Relaxed structures from a DFT study of Ta on Si's site in SiC (P63mc)

They can include metastable forms and reference structures, such as a clean host or a free molecule. Learned potentials proposed many of the starting structures, and made any amorphous part.

A periodic cell (C200Si199Ta, charge -1, net moment 2 μB), relaxed in HSE06:
400
Lattice="15.3638 0 0 -7.6819 13.3055 0 0 0 20.1123" pbc="T T T"
Si -0.001 0.001 0
Si 9.219 0.001 0
Si 12.291 0.001 -0.001
Si -1.537 2.661 -0.001
Si 4.609 2.66 0.002
Si 10.755 2.661 -0.001
Si -3.073 5.322 0
Si 3.072 5.322 0.001
Si 6.146 5.322 0.001
Si 1.535 7.984 0.002
Si 4.609 7.984 0.001
Si 7.682 7.984 0.002
Si -3.073 10.645 0.046
C -0.001 0.001 1.885
C 3.057 0.015 1.866
C 6.16 0.015 1.866
C 9.218 0 1.885
C 12.291 0.001 1.884
C -1.538 2.661 1.884
C 1.531 2.664 1.88
C 4.609 2.663 1.887
C 7.686 2.664 1.88
C 10.755 2.661 1.884
C -3.073 5.322 1.885
C 0 5.317 1.88
C 3.072 5.322 1.886
C 6.146 5.322 1.886
C 9.218 5.317 1.88
C -1.532 7.963 1.866
C 1.537 7.983 1.887
C 4.609 7.984 1.886
C 7.68 7.983 1.887
C 10.749 7.963 1.866
C 3.077 10.647 1.88
C 6.14 10.647 1.88
C 0.02 10.651 1.866
C 9.198 10.651 1.866
C -3.073 10.645 1.966
Si -0.001 1.774 2.513
Si 3.065 1.781 2.516
Si 6.152 1.781 2.516
Si 9.218 1.774 2.513
Si 12.291 1.774 2.513
Si -1.538 4.435 2.513
Si 1.534 4.434 2.514
Si 4.609 4.436 2.516
Si 7.684 4.434 2.514
Si 10.755 4.435 2.513
Si -3.073 7.104 2.515
Si 0.001 7.087 2.516
Si 3.072 7.097 2.516
Si 6.145 7.097 2.516
Si 9.216 7.087 2.516
Si -4.664 9.726 2.512
Si -1.482 9.726 2.512
Si 1.545 9.761 2.516
Si 4.609 9.76 2.514
Si 7.672 9.761 2.516
Si -6.14 12.415 2.514
Si -0.007 12.415 2.514
Si 3.072 12.42 2.513
Si 6.145 12.419 2.513
Si -3.073 12.482 2.511
C -4.836 9.627 4.338
C -1.31 9.627 4.338
C -3.073 12.68 4.338
C -0.004 1.776 4.407
C 3.048 1.818 4.405
C 6.17 1.818 4.405
C 9.221 1.776 4.407
C 12.291 1.774 4.406
C -1.537 4.432 4.407
C 1.537 4.436 4.405
C 4.609 4.441 4.406
C 7.681 4.436 4.405
C 10.755 4.432 4.407
C -3.073 7.099 4.407
C 0.025 7.053 4.405
C 3.077 7.094 4.406
C 6.14 7.094 4.406
C 9.193 7.054 4.405
C 1.586 9.757 4.405
C 4.609 9.757 4.405
C 7.632 9.757 4.405
C -6.144 12.417 4.407
C -0.003 12.417 4.407
C 3.075 12.421 4.407
C 6.142 12.421 4.407
Ta -3.073 10.645 4.719
Si 0 0 5.027
Si 9.217 0 5.027
Si 12.291 0.002 5.027
Si 3.058 0.052 5.034
Si 6.159 0.052 5.034
Si 1.527 2.676 5.029
Si 4.609 2.668 5.024
Si 7.691 2.676 5.029
Si 10.756 2.66 5.027
Si 13.825 2.66 5.027
Si -3.073 5.324 5.027
Si 0.007 5.307 5.029
Si 3.072 5.322 5.026
Si 6.145 5.322 5.026
Si 9.21 5.307 5.029
Si -1.499 7.945 5.034
Si 10.717 7.945 5.034
Si 1.542 7.98 5.024
Si 4.609 7.984 5.026
Si 7.676 7.98 5.024
Si 0.051 10.631 5.034
Si 3.089 10.646 5.029
Si 6.128 10.646 5.029
Si 9.166 10.631 5.034
C -0.002 0.001 6.916
C 3.068 0.009 6.919
C 6.15 0.009 6.919
C 9.219 0.001 6.916
C 12.291 0.001 6.916
C -1.538 2.661 6.915
C 1.532 2.664 6.918
C 4.609 2.663 6.913
C 7.686 2.664 6.918
C 10.755 2.661 6.915
C -3.073 5.321 6.916
C -0.001 5.318 6.918
C 3.072 5.322 6.914
C 6.145 5.322 6.914
C 9.218 5.318 6.918
C -1.532 7.975 6.919
C 1.537 7.983 6.913
C 4.609 7.984 6.914
C 7.68 7.983 6.913
C 10.749 7.975 6.919
C -3.073 10.645 6.928
C 0.009 10.645 6.919
C 3.076 10.647 6.918
C 6.141 10.647 6.918
C 9.208 10.645 6.919
Si 1.536 0.888 7.546
Si 4.609 0.886 7.54
Si 7.682 0.888 7.546
Si 10.754 0.887 7.543
Si 13.827 0.887 7.543
Si -0.001 3.548 7.546
Si 3.072 3.548 7.541
Si 6.146 3.548 7.541
Si 9.219 3.548 7.546
Si 12.291 3.549 7.543
Si -1.537 6.209 7.546
Si 1.535 6.209 7.541
Si 4.609 6.21 7.54
Si 7.683 6.209 7.541
Si 10.754 6.209 7.546
Si -3.073 8.887 7.524
Si -0.002 8.871 7.54
Si 3.072 8.872 7.541
Si 6.146 8.872 7.541
Si 9.219 8.871 7.54
Si -4.596 11.524 7.524
Si -1.551 11.524 7.524
Si 1.537 11.532 7.546
Si 4.609 11.533 7.546
Si 7.681 11.532 7.546
C 1.533 0.889 9.439
C 4.609 0.887 9.436
C 7.684 0.889 9.438
C 10.755 0.888 9.436
C 13.826 0.888 9.436
C -0.001 3.548 9.439
C 3.072 3.548 9.435
C 6.145 3.548 9.435
C 9.219 3.548 9.439
C 12.291 3.548 9.436
C -1.537 6.206 9.439
C 1.536 6.21 9.435
C 4.609 6.21 9.434
C 7.682 6.21 9.435
C 10.754 6.206 9.438
C -3.073 8.864 9.434
C 0 8.871 9.436
C 3.072 8.871 9.435
C 6.145 8.871 9.435
C 9.218 8.871 9.436
C -4.616 11.535 9.434
C -1.531 11.535 9.434
C 1.539 11.533 9.439
C 4.609 11.533 9.439
C 7.679 11.533 9.439
Si -3.073 10.645 10.041
Si -0.001 0.001 10.056
Si 9.218 0.001 10.056
Si 12.291 0.001 10.056
Si -1.537 2.661 10.056
Si 1.536 2.661 10.056
Si 4.609 2.659 10.054
Si 7.682 2.661 10.056
Si 10.755 2.661 10.056
Si -3.073 5.322 10.056
Si -0.001 5.323 10.056
Si 3.072 5.322 10.054
Si 6.145 5.322 10.054
Si 9.218 5.323 10.056
Si -4.606 7.984 10.053
Si -1.54 7.984 10.053
Si 1.534 7.985 10.054
Si 4.609 7.984 10.054
Si 7.683 7.985 10.054
Si -6.144 10.647 10.053
Si -0.003 10.647 10.053
Si 3.072 10.645 10.056
Si 6.145 10.645 10.056
Si -4.611 13.303 10.053
Si -1.536 13.303 10.053
C -0.001 0.001 11.944
C 3.072 0.001 11.943
C 6.145 0.001 11.943
C 9.218 0.001 11.944
C 12.291 0.001 11.943
C -1.537 2.661 11.943
C 1.536 2.662 11.943
C 4.609 2.662 11.942
C 7.681 2.662 11.943
C 10.754 2.661 11.943
C -3.073 5.322 11.944
C 0 5.323 11.943
C 3.073 5.323 11.941
C 6.145 5.323 11.941
C 9.217 5.323 11.943
C -4.61 7.983 11.943
C -1.536 7.983 11.943
C 1.536 7.984 11.942
C 4.609 7.983 11.941
C 7.681 7.984 11.942
C -6.147 10.644 11.943
C -3.073 10.645 11.937
C 0 10.644 11.943
C 3.072 10.644 11.943
C 6.145 10.644 11.943
Si 0 1.775 12.57
Si 3.073 1.773 12.57
Si 6.145 1.773 12.57
Si 9.217 1.775 12.57
Si 12.291 1.774 12.57
Si -1.537 4.436 12.57
Si 1.536 4.436 12.57
Si 4.609 4.435 12.569
Si 7.681 4.436 12.57
Si 10.754 4.436 12.57
Si -3.073 7.098 12.569
Si -0.001 7.098 12.57
Si 3.072 7.097 12.569
Si 6.145 7.097 12.569
Si 9.219 7.098 12.57
Si -4.608 9.758 12.568
Si -1.538 9.758 12.568
Si 1.535 9.758 12.57
Si 4.609 9.757 12.57
Si 7.683 9.758 12.57
Si -6.145 12.418 12.57
Si -3.073 12.417 12.568
Si -0.002 12.418 12.569
Si 3.072 12.418 12.57
Si 6.145 12.418 12.57
C 0 1.775 14.462
C 3.073 1.774 14.463
C 6.145 1.774 14.463
C 9.218 1.775 14.462
C 12.291 1.774 14.462
C -1.536 4.435 14.462
C 1.537 4.436 14.462
C 4.609 4.436 14.462
C 7.681 4.436 14.462
C 10.754 4.435 14.462
C -3.073 7.097 14.462
C -0.001 7.097 14.463
C 3.072 7.097 14.462
C 6.145 7.097 14.462
C 9.218 7.097 14.463
C -4.609 9.758 14.462
C -1.537 9.758 14.462
C 1.535 9.758 14.463
C 4.609 9.757 14.462
C 7.682 9.758 14.463
C -6.146 12.419 14.462
C -3.073 12.418 14.462
C 0 12.419 14.462
C 3.073 12.418 14.462
C 6.145 12.418 14.462
Si -0.001 0 15.082
Si 3.073 -0.001 15.084
Si 6.145 -0.001 15.084
Si 9.218 0 15.082
Si 12.291 0 15.083
Si -1.537 2.662 15.083
Si 1.537 2.662 15.082
Si 4.609 2.661 15.083
Si 7.681 2.662 15.082
Si 10.754 2.662 15.083
Si -3.073 5.322 15.082
Si 0 5.323 15.082
Si 3.073 5.323 15.084
Si 6.145 5.323 15.084
Si 9.217 5.323 15.082
Si -4.609 7.985 15.084
Si -1.538 7.985 15.084
Si 1.536 7.984 15.084
Si 4.609 7.983 15.084
Si 7.682 7.984 15.084
Si -6.145 10.645 15.084
Si -3.073 10.645 15.085
Si -0.002 10.645 15.084
Si 3.072 10.644 15.082
Si 6.145 10.644 15.083
C -0.002 0.001 16.965
C 3.072 -0.001 16.971
C 6.145 -0.001 16.971
C 9.219 0.001 16.965
C 12.291 0.001 16.968
C -1.537 2.661 16.968
C 1.536 2.662 16.967
C 4.609 2.662 16.969
C 7.681 2.662 16.967
C 10.754 2.661 16.968
C -3.073 5.321 16.965
C 0 5.322 16.967
C 3.072 5.323 16.969
C 6.145 5.323 16.969
C 9.217 5.322 16.967
C -4.608 7.984 16.971
C -1.538 7.984 16.971
C 1.536 7.983 16.969
C 4.609 7.983 16.969
C 7.681 7.983 16.969
C -6.145 10.646 16.971
C -3.073 10.645 16.971
C -0.002 10.646 16.971
C 3.073 10.644 16.967
C 6.145 10.644 16.967
Si 1.534 0.888 17.596
Si 4.609 0.888 17.599
Si 7.683 0.888 17.596
Si 10.754 0.887 17.598
Si 13.827 0.887 17.598
Si -0.001 3.548 17.597
Si 3.072 3.548 17.599
Si 6.145 3.548 17.599
Si 9.218 3.548 17.597
Si 12.291 3.548 17.598
Si -1.537 6.208 17.596
Si 1.536 6.21 17.599
Si 4.609 6.21 17.6
Si 7.682 6.21 17.599
Si 10.755 6.208 17.596
Si -3.073 8.875 17.607
Si 0 8.87 17.599
Si 3.072 8.871 17.599
Si 6.145 8.871 17.599
Si 9.217 8.87 17.599
Si -4.606 11.53 17.607
Si -1.54 11.53 17.607
Si 1.537 11.533 17.596
Si 4.609 11.532 17.597
Si 7.68 11.533 17.596
C 1.532 0.889 19.482
C 4.609 0.888 19.487
C 7.686 0.889 19.482
C 10.755 0.888 19.488
C 13.826 0.888 19.488
C -0.001 3.548 19.486
C 3.072 3.548 19.49
C 6.145 3.548 19.49
C 9.219 3.548 19.486
C 12.291 3.548 19.488
C -1.537 6.205 19.482
C 1.536 6.209 19.49
C 4.609 6.21 19.491
C 7.682 6.209 19.49
C 10.755 6.205 19.482
C -3.073 8.875 19.502
C 0 8.87 19.487
C 3.072 8.871 19.49
C 6.145 8.871 19.49
C 9.217 8.87 19.487
C -4.606 11.53 19.502
C -1.541 11.53 19.502
C 1.54 11.535 19.482
C 4.609 11.533 19.486
C 7.678 11.535 19.482
Si 3.067 0.005 20.107
Si 6.151 0.005 20.107
Si 1.534 2.661 20.11
Si 7.684 2.661 20.11
Si -0.002 5.321 20.11
Si 9.219 5.321 20.11
Si -1.535 7.976 20.107
Si 10.753 7.976 20.107
Si 0.007 10.647 20.107
Si 3.073 10.647 20.11
Si 6.144 10.647 20.11
Si 9.211 10.647 20.107

A periodic cell (C200Si199Ta, charge +1), relaxed in DD-r2SCAN (15.1% exact exchange):
400
Lattice="15.3472 0 0 -7.6736 13.291 0 0 0 20.0951" pbc="T T T"
Si 0 0 -0.001
Si 3.069 0 -0.001
Si 6.139 0 -0.001
Si 9.209 0 -0.001
Si 12.277 0 -0.001
Si -1.536 2.659 -0.001
Si 1.535 2.659 -0.001
Si 4.604 2.659 -0.001
Si 7.674 2.659 -0.001
Si 10.743 2.659 -0.001
Si -3.07 5.317 -0.001
Si -0.001 5.317 -0.001
Si 3.069 5.318 -0.002
Si 6.139 5.317 -0.001
Si 9.208 5.317 -0.001
Si -4.604 7.974 -0.001
Si -1.535 7.974 -0.001
Si 1.535 7.975 -0.002
Si 4.604 7.975 -0.002
Si 7.673 7.974 -0.001
Si -6.139 10.633 -0.001
Si -3.069 10.633 -0.001
Si 0 10.633 -0.002
Si 3.069 10.633 -0.002
Si 6.138 10.633 -0.002
C 0 0 1.885
C 3.069 0 1.885
C 6.138 0 1.885
C 9.208 0 1.882
C 12.277 0 1.882
C -1.536 2.659 1.883
C 1.535 2.658 1.885
C 4.603 2.658 1.885
C 7.674 2.659 1.883
C 10.743 2.659 1.883
C -3.07 5.317 1.883
C -0.001 5.317 1.882
C 3.069 5.317 1.882
C 6.139 5.317 1.882
C 9.208 5.317 1.883
C -4.604 7.974 1.883
C -1.535 7.974 1.882
C 1.535 7.975 1.882
C 4.604 7.975 1.882
C 7.673 7.974 1.882
C -6.139 10.633 1.885
C -3.07 10.633 1.885
C 0 10.633 1.882
C 3.069 10.633 1.882
C 6.138 10.633 1.882
Si -0.002 1.773 2.508
Si 3.069 1.772 2.51
Si 6.14 1.773 2.508
Si 9.209 1.772 2.51
Si 12.277 1.772 2.51
Si -1.535 4.431 2.51
Si 1.534 4.433 2.507
Si 4.604 4.433 2.507
Si 7.674 4.431 2.51
Si 10.743 4.431 2.51
Si -3.07 7.088 2.51
Si 0 7.089 2.509
Si 3.069 7.09 2.509
Si 6.138 7.089 2.509
Si 9.208 7.088 2.51
Si -4.604 9.745 2.508
Si -1.533 9.746 2.507
Si 1.535 9.747 2.509
Si 4.603 9.747 2.509
Si 7.672 9.746 2.507
Si -6.139 12.405 2.51
Si -3.07 12.405 2.51
Si 0.002 12.404 2.507
Si 3.069 12.405 2.509
Si 6.137 12.404 2.507
C -0.001 1.773 4.4
C 3.069 1.772 4.407
C 6.14 1.773 4.4
C 9.208 1.772 4.401
C 12.277 1.772 4.401
C -1.535 4.431 4.401
C 1.535 4.434 4.398
C 4.604 4.434 4.398
C 7.673 4.431 4.401
C 10.743 4.431 4.402
C -3.069 7.089 4.401
C 0.001 7.089 4.4
C 3.069 7.09 4.4
C 6.138 7.089 4.4
C 9.208 7.089 4.401
C -4.604 9.746 4.4
C -1.532 9.745 4.398
C 1.535 9.746 4.4
C 4.603 9.746 4.4
C 7.67 9.745 4.398
C -6.139 12.406 4.407
C -3.07 12.406 4.407
C 0.003 12.403 4.398
C 3.069 12.404 4.4
C 6.136 12.403 4.398
Si 3.069 0 5.023
Si 6.146 -0.001 5.011
Si 9.21 0 5.018
Si 12.275 0 5.018
Si 15.34 -0.001 5.011
Si -1.537 2.66 5.019
Si 1.532 2.665 5.011
Si 4.607 2.665 5.011
Si 7.675 2.659 5.019
Si 10.743 2.659 5.021
Si -3.07 5.316 5.021
Si -0.001 5.319 5.018
Si 3.069 5.32 5.018
Si 6.139 5.319 5.018
Si 9.208 5.316 5.021
Si -4.604 7.973 5.019
Si -1.534 7.973 5.018
Si 1.535 7.975 5.02
Si 4.603 7.975 5.02
Si 7.672 7.973 5.018
Si -3.065 10.627 5.011
Si 0.002 10.632 5.018
Si 3.069 10.633 5.02
Si 6.136 10.632 5.018
Si 9.204 10.627 5.011
C 3.069 0 6.947
C -1.536 2.659 6.907
C 1.532 2.67 6.896
C 4.607 2.67 6.896
C 7.674 2.659 6.907
C 10.743 2.658 6.906
C -3.07 5.317 6.906
C 0 5.32 6.904
C 3.069 5.319 6.905
C 6.139 5.32 6.904
C 9.208 5.317 6.906
C -4.604 7.974 6.907
C -1.532 7.973 6.904
C 1.535 7.975 6.905
C 4.603 7.975 6.905
C 7.67 7.973 6.904
C -3.061 10.625 6.896
C 0.002 10.632 6.905
C 3.069 10.632 6.905
C 6.137 10.632 6.905
C 9.199 10.625 6.896
C -1.523 13.288 6.896
C 1.537 13.29 6.904
C 4.601 13.29 6.904
C 7.662 13.288 6.896
Si 1.498 0.907 7.495
Si 4.64 0.907 7.495
Si 7.685 0.888 7.531
Si 10.743 0.886 7.533
Si 13.801 0.888 7.531
Si 9.21 3.546 7.534
Si 12.275 3.546 7.534
Si -0.007 3.554 7.531
Si 3.069 3.551 7.527
Si 6.145 3.554 7.531
Si -1.535 6.203 7.533
Si 1.534 6.205 7.533
Si 4.604 6.205 7.533
Si 7.673 6.203 7.533
Si 10.743 6.2 7.534
Si -3.065 8.85 7.531
Si 0.002 8.859 7.533
Si 3.069 8.861 7.534
Si 6.137 8.859 7.533
Si 9.203 8.85 7.531
Si -4.604 11.477 7.495
Si -1.529 11.516 7.527
Si 1.537 11.518 7.533
Si 4.601 11.518 7.533
Si 7.667 11.516 7.527
C 7.7 0.889 9.424
C 10.743 0.888 9.424
C 13.785 0.889 9.424
C 1.407 0.96 9.381
C 4.732 0.96 9.381
C 3.069 3.548 9.423
C 9.211 3.546 9.425
C 12.274 3.546 9.425
C -0.016 3.566 9.424
C 6.154 3.566 9.424
C -1.537 6.202 9.424
C 1.534 6.205 9.425
C 4.605 6.205 9.425
C 7.675 6.202 9.424
C 10.743 6.199 9.425
C -3.059 8.836 9.424
C 9.197 8.836 9.424
C 0.001 8.859 9.425
C 3.069 8.861 9.425
C 6.137 8.859 9.425
C -4.604 11.372 9.381
C -1.532 11.517 9.423
C 1.537 11.519 9.425
C 4.601 11.519 9.425
C 7.67 11.517 9.423
Ta 3.069 0 9.979
Si 7.683 2.664 10.048
Si 10.743 2.659 10.047
Si 13.803 2.664 10.048
Si -3.07 5.316 10.047
Si -0.005 5.33 10.049
Si 3.069 5.328 10.048
Si 6.144 5.33 10.049
Si 9.209 5.316 10.047
Si -1.526 7.964 10.049
Si 1.537 7.976 10.048
Si 4.602 7.976 10.048
Si 7.664 7.964 10.049
Si 10.743 7.964 10.048
Si 0.01 10.627 10.048
Si 3.069 10.63 10.048
Si 6.129 10.627 10.048
Si 1.549 13.289 10.049
Si 4.59 13.289 10.049
Si 1.511 2.71 10.053
Si 4.627 2.71 10.053
Si -3.036 10.587 10.053
Si 9.174 10.587 10.053
Si -1.478 13.285 10.053
Si 7.617 13.285 10.053
C 6.145 0 11.932
C 9.211 0 11.933
C 12.275 0 11.933
C 15.341 0 11.932
C -1.536 2.659 11.931
C 1.532 2.664 11.932
C 4.607 2.664 11.932
C 7.674 2.659 11.931
C 10.743 2.659 11.931
C -3.07 5.317 11.931
C -0.001 5.319 11.933
C 3.069 5.318 11.932
C 6.14 5.319 11.933
C 9.208 5.317 11.931
C -4.604 7.974 11.931
C -1.533 7.973 11.933
C 1.535 7.975 11.932
C 4.604 7.975 11.932
C 7.671 7.973 11.933
C -3.066 10.628 11.932
C 0.001 10.632 11.932
C 3.069 10.633 11.932
C 6.137 10.632 11.932
C 9.205 10.628 11.932
C 3.069 0 12.008
Si -0.006 1.776 12.565
Si 3.069 1.803 12.582
Si 6.145 1.776 12.565
Si 9.21 1.772 12.562
Si 12.275 1.772 12.562
Si -1.536 4.432 12.562
Si 1.532 4.441 12.566
Si 4.606 4.441 12.566
Si 7.675 4.432 12.562
Si 10.743 4.431 12.561
Si -3.069 7.087 12.562
Si 0.001 7.09 12.565
Si 3.069 7.092 12.563
Si 6.137 7.09 12.565
Si 9.207 7.087 12.562
Si -4.604 9.74 12.565
Si -1.527 9.74 12.566
Si 1.537 9.746 12.563
Si 4.601 9.746 12.563
Si 7.666 9.74 12.566
Si -6.165 12.39 12.582
Si -3.044 12.39 12.582
Si 0.01 12.402 12.566
Si 3.069 12.403 12.565
Si 6.129 12.402 12.566
C 10.743 4.431 14.45
C 0 1.772 14.451
C 3.069 1.779 14.46
C 6.138 1.772 14.451
C 9.208 1.772 14.45
C 12.277 1.772 14.45
C -1.535 4.431 14.45
C 1.534 4.432 14.452
C 4.604 4.432 14.452
C 7.673 4.431 14.45
C -3.07 7.089 14.45
C 0 7.089 14.452
C 3.069 7.089 14.451
C 6.138 7.089 14.452
C 9.208 7.089 14.45
C -4.604 9.747 14.451
C -1.534 9.746 14.452
C 1.535 9.747 14.451
C 4.604 9.747 14.451
C 7.672 9.746 14.452
C -6.145 12.402 14.46
C -3.064 12.402 14.46
C 0.001 12.405 14.452
C 3.069 12.405 14.452
C 6.137 12.405 14.452
Si 3.069 0 15.075
Si 6.144 0.001 15.079
Si 9.21 0.001 15.075
Si 12.276 0.001 15.075
Si 15.341 0.001 15.079
Si -1.537 2.66 15.074
Si 1.531 2.663 15.079
Si 4.608 2.663 15.079
Si 7.675 2.66 15.074
Si 10.743 2.659 15.073
Si -3.07 5.316 15.073
Si -0.002 5.318 15.075
Si 3.069 5.319 15.075
Si 6.14 5.318 15.075
Si 9.209 5.316 15.073
Si -4.604 7.973 15.074
Si -1.535 7.973 15.075
Si 1.535 7.975 15.074
Si 4.604 7.975 15.074
Si 7.673 7.973 15.075
Si -3.068 10.628 15.079
Si 0.002 10.632 15.075
Si 3.069 10.633 15.074
Si 6.137 10.632 15.075
Si 9.206 10.628 15.079
C -0.001 0.001 16.958
C 3.069 0 16.955
C 6.139 0.001 16.958
C 9.208 0 16.956
C 12.277 0 16.956
C -1.535 2.658 16.956
C 1.534 2.659 16.958
C 4.605 2.659 16.958
C 7.673 2.658 16.956
C 10.743 2.659 16.955
C -3.07 5.317 16.955
C -0.001 5.317 16.956
C 3.069 5.317 16.956
C 6.139 5.317 16.956
C 9.208 5.317 16.955
C -4.604 7.975 16.956
C -1.535 7.975 16.956
C 1.535 7.975 16.956
C 4.604 7.975 16.956
C 7.674 7.975 16.956
C -6.139 10.632 16.958
C -3.07 10.632 16.958
C 0 10.633 16.956
C 3.069 10.633 16.956
C 6.138 10.633 16.956
Si 1.534 0.887 17.586
Si 4.604 0.887 17.586
Si 7.675 0.887 17.586
Si 10.743 0.887 17.585
Si 13.811 0.887 17.586
Si -0.002 3.545 17.586
Si 3.069 3.545 17.586
Si 6.14 3.545 17.586
Si 9.209 3.545 17.584
Si 12.277 3.545 17.584
Si -1.536 6.202 17.585
Si 1.534 6.203 17.585
Si 4.604 6.203 17.585
Si 7.674 6.202 17.585
Si 10.743 6.202 17.584
Si -3.07 8.859 17.586
Si 0 8.86 17.585
Si 3.069 8.861 17.585
Si 6.138 8.86 17.585
Si 9.208 8.859 17.586
Si -4.604 11.519 17.586
Si -1.534 11.519 17.586
Si 1.535 11.519 17.585
Si 4.603 11.519 17.585
Si 7.672 11.519 17.586
C 1.535 0.886 19.475
C 4.604 0.886 19.475
C 7.673 0.886 19.475
C 10.743 0.887 19.474
C 13.812 0.886 19.475
C 0 3.544 19.475
C 3.069 3.545 19.475
C 6.139 3.544 19.475
C 9.208 3.545 19.474
C 12.277 3.545 19.474
C -1.535 6.202 19.474
C 1.534 6.203 19.474
C 4.604 6.203 19.474
C 7.674 6.202 19.474
C 10.743 6.203 19.474
C -3.07 8.861 19.475
C 0 8.861 19.474
C 3.069 8.861 19.474
C 6.139 8.861 19.474
C 9.208 8.861 19.475
C -4.604 11.519 19.475
C -1.535 11.519 19.475
C 1.535 11.519 19.474
C 4.604 11.519 19.474
C 7.673 11.519 19.475
